Relaxed structures from a DFT study of Mg in place of Al paired with O in place of N at the 180° domain wall on (21-30) in wurtzite AlN

They can include metastable forms and reference structures, such as a clean host or a free molecule. Learned potentials proposed many of the starting structures, and made any amorphous part.

The defect with the wall at one place (Al107MgN107O), relaxed in r2SCAN+rVV10:
216
Lattice="9.9454 0 0 0 8.2116 0 -0.0002 2.931 27.5021" pbc="T T T"
N 2.647 0.242 0.375
N 7.619 0.242 0.375
Al 4.561 0.254 0.381
Al 9.534 0.254 0.381
N 0.16 1.985 0.714
Al 2.075 1.972 0.718
N 5.132 1.985 0.715
Al 7.047 1.972 0.718
N 2.643 5.528 1.397
Al 4.563 5.531 1.405
N 7.615 5.528 1.397
Al 9.535 5.531 1.403
N 0.173 7.28 1.71
Al 2.059 7.274 1.702
N 5.146 7.28 1.711
Al 7.032 7.274 1.702
N 2.656 2.591 2.389
Al 4.547 2.589 2.385
N 7.629 2.591 2.389
Al 9.519 2.589 2.383
N 0.171 4.343 2.724
Al 2.062 4.347 2.721
N 5.143 4.342 2.728
Al 7.034 4.347 2.721
N 2.652 7.867 3.4
Al 4.548 7.869 3.405
N 7.624 7.867 3.4
Al 9.521 7.869 3.403
N 0.166 1.415 3.738
Al 2.063 1.413 3.741
N 5.138 1.415 3.742
Al 7.036 1.413 3.742
N 2.652 4.931 4.417
Al 4.548 4.931 4.421
N 7.624 4.932 4.418
Al 9.521 4.932 4.415
N 0.165 6.691 4.751
Al 2.064 6.692 4.752
N 5.138 6.691 4.755
Al 7.037 6.692 4.753
N 2.652 1.999 5.434
Al 4.549 1.999 5.434
N 7.624 2 5.435
Al 9.522 1.999 5.43
N 0.165 3.758 5.761
Al 2.063 3.759 5.769
N 5.138 3.758 5.773
Al 7.035 3.759 5.771
N 2.651 7.277 6.447
Al 4.548 7.277 6.449
N 7.624 7.278 6.448
Al 9.522 7.278 6.444
N 0.165 0.824 6.781
Al 2.062 0.825 6.786
N 5.138 0.825 6.789
Al 7.036 0.826 6.788
Al 9.521 4.346 7.449
N 2.653 4.344 7.462
Al 4.549 4.344 7.465
N 7.622 4.346 7.465
N 0.164 6.1 7.792
Al 2.062 6.102 7.8
N 5.137 6.104 7.803
Al 7.034 6.105 7.8
N 2.649 1.411 8.481
Al 4.546 1.41 8.482
N 7.625 1.411 8.484
Al 9.526 1.41 8.476
N 0.161 3.176 8.789
Al 2.058 3.172 8.814
N 5.14 3.17 8.821
Al 7.036 3.17 8.815
N 2.651 6.688 9.493
Al 4.546 6.69 9.495
N 7.622 6.687 9.497
Al 9.523 6.68 9.487
N 0.161 8.43 9.815
Al 2.057 8.446 9.834
N 5.14 8.449 9.838
Al 7.035 8.446 9.832
Al 9.532 3.75 10.492
N 2.657 3.759 10.505
Al 4.542 3.759 10.509
N 7.619 3.754 10.524
N 0.161 5.516 10.845
N 5.138 5.515 10.85
Al 7.032 5.515 10.844
Al 2.059 5.514 10.85
N 2.657 9.028 11.528
Al 4.543 9.026 11.532
N 7.617 9.037 11.541
Al 9.533 9.036 11.508
N 0.182 2.548 11.745
Al 2.04 2.577 11.845
Al 7.006 2.565 11.821
N 5.133 2.585 11.876
N 2.655 6.101 12.541
Al 4.54 6.1 12.539
N 7.62 6.078 12.545
Al 9.535 6.114 12.548
Al 7.031 7.845 12.878
N 0.157 7.879 12.877
Al 2.054 7.859 12.881
N 5.139 7.854 12.888
N 2.617 3.167 13.562
Al 4.505 3.162 13.569
O 7.502 3.163 13.557
Mg 9.582 3.168 13.559
Al 2.039 4.944 13.91
N 5.136 4.912 13.897
N 0.185 5.042 13.921
Al 7.005 4.959 13.91
N 2.656 8.441 14.581
Al 4.537 8.447 14.586
N 7.627 8.441 14.566
Al 9.527 8.437 14.602
Al 7.034 1.949 14.912
Al 2.034 1.972 14.902
N 5.135 1.988 14.884
N 0.147 1.913 14.994
N 2.654 5.535 15.582
Al 4.556 5.546 15.577
N 7.611 5.505 15.569
Al 9.543 5.541 15.582
N 0.143 7.265 15.95
Al 2.059 7.261 15.916
N 5.143 7.274 15.912
Al 7.054 7.253 15.912
Al 0.265 2.584 16.702
N 2.19 2.592 16.681
Al 5.221 2.599 16.673
N 7.147 2.582 16.657
Al 2.748 4.321 17.014
N 4.669 4.332 17.008
Al 7.726 4.309 17.019
N 9.631 4.324 17.021
Al 0.258 7.88 17.712
N 2.18 7.875 17.694
Al 5.234 7.872 17.696
N 7.157 7.867 17.686
Al 2.764 9.62 18.002
N 4.654 9.622 18.005
Al 7.739 9.614 18.001
N 9.619 9.624 18.04
Al 0.276 4.935 18.684
N 2.167 4.939 18.687
Al 5.248 4.934 18.68
N 7.139 4.933 18.684
Al 2.76 6.695 19.019
N 4.653 6.688 19.023
Al 7.736 6.69 19.02
N 9.625 6.687 19.034
Al 0.276 10.215 19.718
N 2.174 10.213 19.703
Al 5.246 10.214 19.702
N 7.141 10.212 19.695
Al 2.759 3.76 20.039
N 4.657 3.761 20.036
Al 7.733 3.758 20.04
N 9.63 3.762 20.044
Al 0.274 7.277 20.724
N 2.171 7.278 20.718
Al 5.246 7.277 20.718
N 7.142 7.277 20.714
Al 2.759 9.038 21.054
N 4.657 9.037 21.053
Al 7.73 9.037 21.052
N 9.629 9.036 21.063
Al 0.273 4.347 21.735
N 2.17 4.346 21.732
Al 5.245 4.345 21.73
N 7.142 4.345 21.73
Al 2.759 6.105 22.07
N 4.657 6.104 22.069
Al 7.731 6.105 22.07
N 9.628 6.104 22.074
N 2.171 9.624 22.75
Al 5.244 9.623 22.749
N 7.142 9.624 22.747
Al 0.271 9.623 22.755
Al 2.76 3.173 23.082
N 4.656 3.173 23.083
Al 7.732 3.172 23.081
N 9.629 3.173 23.087
Al 0.272 6.691 23.764
N 2.17 6.689 23.763
Al 5.245 6.691 23.761
N 7.142 6.689 23.762
Al 2.76 8.447 24.098
N 4.657 8.448 24.102
Al 7.732 8.447 24.097
N 9.629 8.448 24.105
Al 0.274 3.757 24.783
N 2.165 3.762 24.775
Al 5.246 3.757 24.781
N 7.138 3.762 24.774
Al 2.762 5.515 25.119
N 4.652 5.513 25.114
Al 7.734 5.515 25.119
N 9.624 5.513 25.116
Al 0.276 9.042 25.802
N 2.163 9.036 25.792
Al 5.249 9.042 25.8
N 7.135 9.036 25.791
Al 2.746 10.785 26.098
N 4.665 10.788 26.105
Al 7.718 10.785 26.098
N 9.638 10.788 26.106
Al 0.261 6.132 26.786
N 2.176 6.119 26.788
Al 5.233 6.132 26.785
N 7.148 6.119 26.788
Al 2.747 7.85 27.122
N 4.662 7.862 27.127
Al 7.719 7.85 27.121
N 9.633 7.862 27.127

The defect with the wall at one place (Al107MgN107O), relaxed in r2SCAN+rVV10:
216
Lattice="9.9454 0 0 0 8.2116 0 -0.0002 2.931 27.5021" pbc="T T T"
N 2.646 0.242 0.375
N 7.619 0.242 0.375
Al 4.561 0.253 0.381
Al 9.533 0.254 0.381
N 0.159 1.985 0.714
Al 2.074 1.972 0.717
N 5.132 1.985 0.715
Al 7.047 1.972 0.717
N 2.643 5.528 1.396
Al 4.562 5.53 1.405
N 7.614 5.528 1.397
Al 9.535 5.531 1.403
N 0.173 7.28 1.71
Al 2.059 7.274 1.702
N 5.145 7.28 1.711
Al 7.032 7.274 1.702
N 2.656 2.591 2.388
Al 4.546 2.589 2.384
N 7.629 2.591 2.389
Al 9.519 2.589 2.382
N 0.17 4.343 2.724
Al 2.062 4.347 2.721
N 5.143 4.342 2.728
Al 7.034 4.347 2.722
N 2.652 7.867 3.4
Al 4.548 7.869 3.406
N 7.624 7.867 3.401
Al 9.521 7.869 3.403
N 0.166 1.415 3.738
Al 2.063 1.413 3.741
N 5.138 1.415 3.741
Al 7.036 1.413 3.742
N 2.653 4.931 4.417
Al 4.549 4.931 4.422
N 7.624 4.932 4.419
Al 9.521 4.932 4.416
N 0.166 6.691 4.751
Al 2.065 6.692 4.753
N 5.138 6.691 4.755
Al 7.037 6.693 4.754
N 2.653 1.999 5.433
Al 4.55 1.999 5.434
N 7.625 2 5.435
Al 9.523 1.999 5.43
N 0.166 3.758 5.761
Al 2.064 3.759 5.77
N 5.139 3.758 5.774
Al 7.036 3.759 5.772
N 2.652 7.277 6.447
Al 4.549 7.278 6.449
N 7.625 7.278 6.449
Al 9.523 7.278 6.445
N 0.166 0.825 6.781
Al 2.063 0.825 6.786
N 5.139 0.826 6.789
Al 7.037 0.826 6.788
N 2.654 4.344 7.462
Al 4.55 4.344 7.466
N 7.623 4.346 7.467
Al 9.522 4.345 7.45
N 0.166 6.1 7.793
Al 2.064 6.102 7.801
N 5.139 6.104 7.804
Al 7.035 6.105 7.801
N 2.651 1.411 8.481
Al 4.548 1.411 8.482
N 7.626 1.412 8.484
Al 9.527 1.411 8.476
N 0.162 3.176 8.791
Al 2.059 3.172 8.816
N 5.142 3.17 8.822
Al 7.038 3.171 8.818
N 2.653 6.687 9.494
Al 4.548 6.689 9.496
N 7.624 6.688 9.498
Al 9.525 6.68 9.488
N 0.163 8.43 9.813
Al 2.059 8.446 9.833
N 5.142 8.449 9.836
Al 7.037 8.447 9.832
N 2.659 3.759 10.507
Al 4.545 3.76 10.51
N 7.621 3.755 10.528
Al 9.534 3.75 10.494
N 0.163 5.516 10.847
Al 7.034 5.517 10.847
Al 2.061 5.515 10.851
N 5.14 5.516 10.852
N 2.66 9.028 11.526
Al 4.545 9.026 11.53
N 7.62 9.038 11.539
Al 9.534 9.036 11.506
N 0.183 2.546 11.746
Al 2.043 2.575 11.848
Al 7.011 2.566 11.829
N 5.136 2.583 11.877
N 2.657 6.104 12.543
Al 4.543 6.1 12.544
N 7.622 6.082 12.549
Al 9.538 6.113 12.553
N 0.16 7.881 12.876
Al 2.056 7.864 12.881
N 5.143 7.857 12.885
Al 7.035 7.853 12.879
N 2.617 3.163 13.563
Al 4.508 3.165 13.562
O 7.496 3.16 13.563
Mg 9.593 3.16 13.563
Al 2.041 4.942 13.904
N 5.134 4.915 13.902
N 0.182 5.042 13.928
Al 7.008 4.958 13.906
N 2.66 8.439 14.579
Al 4.541 8.436 14.582
Al 9.536 8.434 14.599
N 7.628 8.455 14.566
Al 2.042 1.978 14.941
N 5.139 1.993 14.911
N 0.19 1.909 15.019
Al 7.007 1.958 14.957
N 2.664 5.516 15.604
Al 4.54 5.52 15.611
N 7.627 5.495 15.585
Al 9.528 5.52 15.607
N 0.138 7.258 15.943
Al 2.059 7.261 15.908
N 5.14 7.264 15.906
Al 7.057 7.258 15.903
N 2.658 2.603 16.599
Al 4.558 2.614 16.595
N 7.617 2.598 16.58
Al 9.547 2.593 16.61
N 0.153 4.335 16.945
Al 2.07 4.329 16.929
N 5.139 4.341 16.933
Al 7.049 4.328 16.934
Al 0.256 7.884 17.702
N 2.173 7.87 17.687
Al 5.234 7.873 17.687
N 7.15 7.86 17.68
Al 2.749 9.597 18.029
N 4.668 9.606 18.023
Al 7.716 9.593 18.033
N 9.619 9.608 18.057
Al 0.258 4.943 18.719
N 2.178 4.941 18.708
Al 5.23 4.942 18.715
N 7.153 4.939 18.707
Al 2.759 6.687 19.012
N 4.648 6.692 19.019
Al 7.737 6.685 19.016
N 9.621 6.692 19.031
Al 0.273 10.214 19.71
N 2.165 10.215 19.703
Al 5.244 10.212 19.696
N 7.133 10.216 19.701
Al 2.757 3.761 20.033
N 4.65 3.755 20.038
Al 7.733 3.759 20.035
N 9.623 3.757 20.046
Al 0.272 7.282 20.722
N 2.17 7.28 20.713
Al 5.244 7.282 20.716
N 7.141 7.28 20.711
Al 2.756 9.038 21.056
N 4.654 9.039 21.054
Al 7.73 9.038 21.056
N 9.627 9.039 21.064
Al 0.272 4.345 21.737
N 2.168 4.345 21.731
Al 5.243 4.343 21.733
N 7.14 4.344 21.73
Al 2.756 6.105 22.066
N 4.655 6.104 22.065
Al 7.728 6.105 22.066
N 9.627 6.104 22.07
N 2.168 9.625 22.75
Al 5.241 9.624 22.749
N 7.14 9.625 22.748
Al 0.269 9.624 22.754
Al 2.758 3.173 23.082
N 4.654 3.173 23.084
Al 7.73 3.173 23.082
N 9.627 3.173 23.087
Al 0.27 6.691 23.762
N 2.168 6.689 23.76
Al 5.243 6.691 23.759
N 7.141 6.689 23.76
Al 2.759 8.446 24.097
N 4.655 8.448 24.102
Al 7.731 8.447 24.097
N 9.627 8.448 24.105
Al 0.272 3.757 24.783
N 2.164 3.762 24.775
Al 5.245 3.757 24.781
N 7.136 3.762 24.775
Al 2.76 5.515 25.118
N 4.651 5.513 25.113
Al 7.732 5.515 25.118
N 9.623 5.514 25.114
Al 0.275 9.042 25.802
N 2.161 9.036 25.792
Al 5.247 9.042 25.8
N 7.134 9.036 25.791
Al 2.744 10.785 26.098
N 4.664 10.788 26.105
Al 7.717 10.785 26.098
N 9.637 10.788 26.106
Al 0.26 6.132 26.785
N 2.175 6.119 26.787
Al 5.232 6.132 26.785
N 7.147 6.119 26.787
Al 2.746 7.851 27.122
N 4.661 7.862 27.127
Al 7.718 7.851 27.121
N 9.632 7.862 27.127
